Relaxed structures: Ag(001) on Sn-ended SrSnO3(010) (orthorhombic perovskite structure)

The metal film is strained to fit the substrate, and the learned potential PET-MAD placed it. DFT then relaxed the substrate's upper half and the film's two nearest planes, with the rest of the film rigid.

The interface (64 Ag, 96 O, 32 Sn and 32 Sr atoms), relaxed in r2SCAN+rVV10:
224
Lattice="5.7032 0 0 0 22.8528 0 0 0 33.9848" pbc="T T F"
O 3.144 2.763 5.5
O 5.408 5.619 5.5
O 3.144 8.476 5.5
O 5.408 11.332 5.5
O 3.144 14.189 5.5
O 5.408 17.046 5.5
O 3.144 19.902 5.5
O 5.408 22.759 5.5
Sr 2.941 0.195 5.661
Sr 5.611 3.051 5.661
Sr 2.941 5.908 5.661
Sr 5.611 8.764 5.661
Sr 2.941 11.621 5.661
Sr 5.611 14.477 5.661
Sr 2.941 17.334 5.661
Sr 5.611 20.19 5.661
O 1.162 1.699 7.308
O 1.687 4.556 7.308
O 1.162 7.413 7.308
O 1.687 10.269 7.308
O 1.162 13.126 7.308
O 1.687 15.982 7.308
O 1.162 18.839 7.308
O 1.687 21.695 7.308
Sn 0.008 0.015 7.51
Sn 2.841 2.872 7.51
Sn 0.008 5.728 7.51
Sn 2.841 8.585 7.51
Sn 0.008 11.441 7.51
Sn 2.841 14.298 7.51
Sn 0.008 17.155 7.51
Sn 2.841 20.011 7.51
O 4.032 1.195 7.791
O 4.521 4.051 7.792
O 4.032 6.908 7.791
O 4.521 9.765 7.792
O 4.032 12.621 7.791
O 4.521 15.478 7.792
O 4.032 18.334 7.791
O 4.521 21.191 7.792
O 0.359 0.08 9.552
Sr 5.679 2.699 9.565
O 2.492 2.936 9.553
Sr 2.874 5.556 9.565
O 0.359 5.793 9.552
Sr 5.679 8.412 9.565
O 2.492 8.65 9.553
Sr 2.874 11.269 9.565
O 0.359 11.506 9.552
Sr 5.679 14.125 9.565
O 2.492 14.363 9.553
Sr 2.874 16.982 9.565
O 0.359 17.22 9.552
Sr 5.679 19.838 9.565
O 2.492 20.076 9.553
Sr 2.874 22.695 9.565
O 4.083 1.236 11.308
O 4.472 4.092 11.308
O 4.083 6.949 11.308
O 4.472 9.806 11.308
O 4.083 12.662 11.308
O 4.472 15.519 11.308
O 4.083 18.375 11.308
O 4.472 21.232 11.308
Sn 0 0 11.568
Sn 2.852 2.857 11.568
Sn 0 5.713 11.568
Sn 2.852 8.57 11.568
Sn 0 11.426 11.568
Sn 2.852 14.283 11.568
Sn 0 17.14 11.568
Sn 2.852 19.996 11.568
O 1.236 1.616 11.854
O 1.615 4.473 11.854
O 1.236 7.33 11.854
O 1.615 10.186 11.854
O 1.236 13.043 11.854
O 1.615 15.899 11.854
O 1.236 18.756 11.854
O 1.615 21.613 11.854
Sr 2.825 0.15 13.584
O 3.234 2.788 13.593
Sr 0.031 3.013 13.585
O 5.328 5.64 13.597
Sr 2.823 5.863 13.591
O 3.231 8.494 13.591
Sr 0.029 8.72 13.587
O 5.323 11.36 13.593
Sr 2.821 11.581 13.586
O 3.226 14.208 13.595
Sr 0.027 14.429 13.589
O 5.321 17.068 13.591
Sr 2.82 17.292 13.586
O 3.23 19.925 13.596
Sr 0.029 20.15 13.586
O 5.326 22.776 13.594
O 1.246 1.613 15.314
O 1.611 4.472 15.339
O 1.238 7.331 15.332
O 1.612 10.189 15.322
O 1.233 13.045 15.345
O 1.612 15.899 15.327
O 1.235 18.758 15.33
O 1.617 21.613 15.329
Sn 0.011 0.004 15.609
Sn 2.853 2.858 15.605
Sn 0.002 5.719 15.618
Sn 2.85 8.575 15.602
Sn 5.699 11.427 15.608
Sn 2.848 14.286 15.613
Sn 5.7 17.141 15.6
Sn 2.848 19.999 15.614
O 4.11 1.255 15.91
O 4.455 4.11 15.913
O 4.095 6.965 15.911
O 4.457 9.818 15.905
O 4.092 12.677 15.91
O 4.456 15.534 15.906
O 4.092 18.392 15.914
O 4.461 21.252 15.914
O 0.434 0.085 17.639
Sr 5.667 2.718 17.63
O 2.446 2.902 17.625
Sr 5.666 8.427 17.647
O 2.459 8.649 17.619
Sr 2.877 11.294 17.647
O 0.372 11.473 17.634
O 2.465 14.354 17.644
Sr 2.88 16.986 17.638
O 0.39 17.2 17.616
Sr 5.658 19.841 17.639
O 2.446 20.073 17.645
Sr 2.913 22.702 17.634
Sr 2.892 5.569 17.652
O 0.392 5.791 17.65
Sr 5.664 14.133 17.65
O 4.151 1.298 19.303
O 4.434 4.128 19.31
O 4.145 7.023 19.323
O 4.13 12.707 19.344
O 4.409 15.585 19.329
O 4.109 18.405 19.341
O 4.416 21.298 19.278
O 4.425 9.845 19.381
Sn 2.855 2.846 19.61
Sn 2.842 8.556 19.608
Sn 0.006 11.414 19.639
Sn 5.699 17.129 19.602
Sn 2.842 19.985 19.648
Sn 0.012 22.84 19.625
Sn 0.011 5.696 19.664
Sn 2.841 14.271 19.657
O 1.706 4.537 19.913
O 1.675 10.235 19.903
O 1.176 13.086 19.891
O 1.148 18.809 19.907
O 1.204 7.381 19.96
O 1.637 15.938 19.955
O 1.208 1.659 20.057
O 1.656 21.65 20.058
Ag 5.495 1.612 22.126
Ag 4.757 7.282 22.111
Ag 4.475 10.147 22.115
Ag 4.106 12.992 22.115
Ag 3.798 15.828 22.115
Ag 3.072 21.559 22.14
Ag 2.674 1.563 22.188
Ag 2.285 4.446 22.169
Ag 5.11 4.463 22.181
Ag 1.923 7.315 22.196
Ag 1.622 10.178 22.206
Ag 1.253 13.029 22.203
Ag 0.929 15.885 22.196
Ag 0.627 18.747 22.168
Ag 3.502 18.705 22.164
Ag 0.189 21.584 22.197
Ag 4.286 0.161 24.214
Ag 1.056 3.014 24.248
Ag 3.908 3.014 24.226
Ag 0.692 5.867 24.238
Ag 3.535 5.885 24.247
Ag 0.346 8.722 24.246
Ag 3.211 8.739 24.207
Ag 5.703 11.571 24.214
Ag 2.524 14.447 24.223
Ag 5.369 14.427 24.245
Ag 5.039 17.283 24.199
Ag 1.813 20.158 24.248
Ag 1.436 0.154 24.26
Ag 2.862 11.597 24.259
Ag 2.191 17.303 24.253
Ag 4.664 20.144 24.25
Ag 2.683 1.586 26.332
Ag 5.534 1.586 26.332
Ag 2.326 4.442 26.332
Ag 5.178 4.442 26.332
Ag 1.97 7.299 26.332
Ag 4.821 7.299 26.332
Ag 1.613 10.156 26.332
Ag 4.465 10.156 26.332
Ag 1.257 13.012 26.332
Ag 4.108 13.012 26.332
Ag 0.9 15.869 26.332
Ag 3.752 15.869 26.332
Ag 0.544 18.726 26.332
Ag 3.396 18.726 26.332
Ag 0.188 21.582 26.332
Ag 3.039 21.582 26.332
Ag 1.435 0.158 28.369
Ag 4.287 0.158 28.369
Ag 1.079 3.014 28.369
Ag 3.93 3.014 28.369
Ag 0.722 5.871 28.369
Ag 3.574 5.871 28.369
Ag 0.366 8.727 28.369
Ag 3.217 8.727 28.369
Ag 0.009 11.584 28.369
Ag 2.861 11.584 28.369
Ag 2.505 14.441 28.369
Ag 5.356 14.441 28.369
Ag 2.148 17.297 28.369
Ag 5 17.297 28.369
Ag 1.792 20.154 28.369
Ag 4.643 20.154 28.369

The substrate's slab alone (96 O, 32 Sn and 32 Sr atoms), relaxed in r2SCAN+rVV10:
160
Lattice="5.7032 0 0 0 22.8528 0 0 0 33.9848" pbc="T T F"
O 3.144 2.763 5.5
O 5.408 5.619 5.5
O 3.144 8.476 5.5
O 5.408 11.332 5.5
O 3.144 14.189 5.5
O 5.408 17.046 5.5
O 3.144 19.902 5.5
O 5.408 22.759 5.5
Sr 2.941 0.195 5.661
Sr 5.611 3.051 5.661
Sr 2.941 5.908 5.661
Sr 5.611 8.764 5.661
Sr 2.941 11.621 5.661
Sr 5.611 14.477 5.661
Sr 2.941 17.334 5.661
Sr 5.611 20.19 5.661
O 1.162 1.699 7.308
O 1.687 4.556 7.308
O 1.162 7.413 7.308
O 1.687 10.269 7.308
O 1.162 13.126 7.308
O 1.687 15.982 7.308
O 1.162 18.839 7.308
O 1.687 21.695 7.308
Sn 0.008 0.015 7.51
Sn 2.841 2.872 7.51
Sn 0.008 5.728 7.51
Sn 2.841 8.585 7.51
Sn 0.008 11.441 7.51
Sn 2.841 14.298 7.51
Sn 0.008 17.155 7.51
Sn 2.841 20.011 7.51
O 4.032 1.195 7.791
O 4.521 4.051 7.792
O 4.032 6.908 7.791
O 4.521 9.765 7.792
O 4.032 12.621 7.791
O 4.521 15.478 7.792
O 4.032 18.334 7.791
O 4.521 21.191 7.792
O 0.359 0.08 9.552
Sr 5.679 2.699 9.565
O 2.492 2.936 9.553
Sr 2.874 5.556 9.565
O 0.359 5.793 9.552
Sr 5.679 8.412 9.565
O 2.492 8.65 9.553
Sr 2.874 11.269 9.565
O 0.359 11.506 9.552
Sr 5.679 14.125 9.565
O 2.492 14.363 9.553
Sr 2.874 16.982 9.565
O 0.359 17.22 9.552
Sr 5.679 19.838 9.565
O 2.492 20.076 9.553
Sr 2.874 22.695 9.565
O 4.083 1.236 11.308
O 4.472 4.092 11.308
O 4.083 6.949 11.308
O 4.472 9.806 11.308
O 4.083 12.662 11.308
O 4.472 15.519 11.308
O 4.083 18.375 11.308
O 4.472 21.232 11.308
Sn 0 0 11.568
Sn 2.852 2.857 11.568
Sn 0 5.713 11.568
Sn 2.852 8.57 11.568
Sn 0 11.426 11.568
Sn 2.852 14.283 11.568
Sn 0 17.14 11.568
Sn 2.852 19.996 11.568
O 1.236 1.616 11.854
O 1.615 4.473 11.854
O 1.236 7.33 11.854
O 1.615 10.186 11.854
O 1.236 13.043 11.854
O 1.615 15.899 11.854
O 1.236 18.756 11.854
O 1.615 21.613 11.854
Sr 2.82 0.153 13.595
O 3.23 2.784 13.589
Sr 0.031 3.01 13.595
O 5.325 5.641 13.589
Sr 2.82 5.866 13.595
O 3.23 8.497 13.589
Sr 0.031 8.723 13.595
O 5.325 11.354 13.589
Sr 2.821 11.579 13.595
O 3.23 14.21 13.589
Sr 0.031 14.436 13.595
O 5.325 17.067 13.589
Sr 2.821 17.293 13.595
O 3.23 19.924 13.589
Sr 0.031 20.149 13.595
O 5.325 22.78 13.589
O 1.235 1.62 15.335
O 1.617 4.477 15.335
O 1.235 7.333 15.335
O 1.617 10.19 15.335
O 1.235 13.047 15.335
O 1.617 15.903 15.335
O 1.235 18.76 15.335
O 1.617 21.617 15.335
Sn 5.699 0.004 15.602
Sn 2.855 2.861 15.602
Sn 5.699 5.718 15.602
Sn 2.855 8.574 15.602
Sn 5.699 11.431 15.602
Sn 2.855 14.287 15.602
Sn 5.699 17.144 15.602
Sn 2.855 20 15.602
O 4.086 1.241 15.902
O 4.468 4.098 15.902
O 4.086 6.954 15.902
O 4.468 9.811 15.902
O 4.086 12.668 15.902
O 4.468 15.524 15.902
O 4.086 18.381 15.902
O 4.468 21.237 15.902
O 0.357 0.055 17.622
O 2.494 2.911 17.622
O 0.357 5.768 17.622
O 2.494 8.624 17.622
O 0.357 11.481 17.622
O 2.494 14.337 17.622
O 0.357 17.194 17.622
O 2.494 20.05 17.622
Sr 5.663 2.727 17.686
Sr 2.89 5.584 17.686
Sr 5.663 8.441 17.686
Sr 2.89 11.297 17.686
Sr 5.663 14.154 17.686
Sr 2.89 17.01 17.686
Sr 5.663 19.867 17.686
Sr 2.89 22.723 17.686
O 4.152 1.302 19.422
O 4.401 4.159 19.422
O 4.152 7.016 19.422
O 4.401 9.872 19.422
O 4.152 12.729 19.422
O 4.401 15.585 19.422
O 4.152 18.442 19.422
O 4.401 21.299 19.422
Sn 2.802 2.837 19.613
Sn 0.048 5.694 19.613
Sn 2.802 8.55 19.613
Sn 0.048 11.407 19.613
Sn 2.802 14.264 19.613
Sn 0.048 17.12 19.613
Sn 2.802 19.977 19.613
Sn 0.048 22.833 19.613
O 1.205 1.629 19.874
O 1.645 4.485 19.873
O 1.205 7.342 19.874
O 1.645 10.198 19.873
O 1.205 13.055 19.874
O 1.645 15.912 19.873
O 1.205 18.769 19.874
O 1.645 21.625 19.873

The strained film alone (64 Ag atoms), relaxed in r2SCAN+rVV10:
64
Lattice="5.7032 0 0 0 22.8528 0 0 0 33.9848" pbc="T T F"
Ag 2.676 2.29 21.989
Ag 5.528 2.29 21.989
Ag 2.32 5.146 21.989
Ag 5.171 5.146 21.989
Ag 1.963 8.003 21.989
Ag 4.815 8.003 21.989
Ag 1.607 10.86 21.989
Ag 4.459 10.86 21.989
Ag 1.251 13.716 21.989
Ag 4.102 13.716 21.989
Ag 0.894 16.573 21.989
Ag 3.746 16.573 21.989
Ag 0.538 19.429 21.989
Ag 3.389 19.429 21.989
Ag 0.181 22.286 21.989
Ag 3.033 22.286 21.989
Ag 1.429 0.862 24.06
Ag 4.281 0.862 24.06
Ag 1.073 3.718 24.06
Ag 3.924 3.718 24.06
Ag 0.716 6.575 24.06
Ag 3.568 6.575 24.06
Ag 0.36 9.431 24.06
Ag 3.211 9.431 24.06
Ag 0.003 12.288 24.06
Ag 2.855 12.288 24.06
Ag 2.499 15.145 24.06
Ag 5.35 15.145 24.06
Ag 2.142 18.001 24.06
Ag 4.994 18.001 24.06
Ag 1.786 20.858 24.06
Ag 4.637 20.858 24.06
Ag 2.678 2.291 26.147
Ag 5.529 2.291 26.147
Ag 2.321 5.148 26.147
Ag 5.173 5.148 26.147
Ag 1.965 8.004 26.147
Ag 4.816 8.004 26.147
Ag 1.608 10.861 26.147
Ag 4.46 10.861 26.147
Ag 1.252 13.718 26.147
Ag 4.104 13.718 26.147
Ag 0.895 16.574 26.147
Ag 3.747 16.574 26.147
Ag 0.539 19.431 26.147
Ag 3.391 19.431 26.147
Ag 0.183 22.287 26.147
Ag 3.034 22.287 26.147
Ag 1.43 0.863 28.185
Ag 4.282 0.863 28.185
Ag 1.074 3.719 28.185
Ag 3.925 3.719 28.185
Ag 0.717 6.576 28.185
Ag 3.569 6.576 28.185
Ag 0.361 9.433 28.185
Ag 3.212 9.433 28.185
Ag 0.004 12.289 28.185
Ag 2.856 12.289 28.185
Ag 2.499 15.146 28.185
Ag 5.351 15.146 28.185
Ag 2.143 18.002 28.185
Ag 4.995 18.002 28.185
Ag 1.787 20.859 28.185
Ag 4.638 20.859 28.185
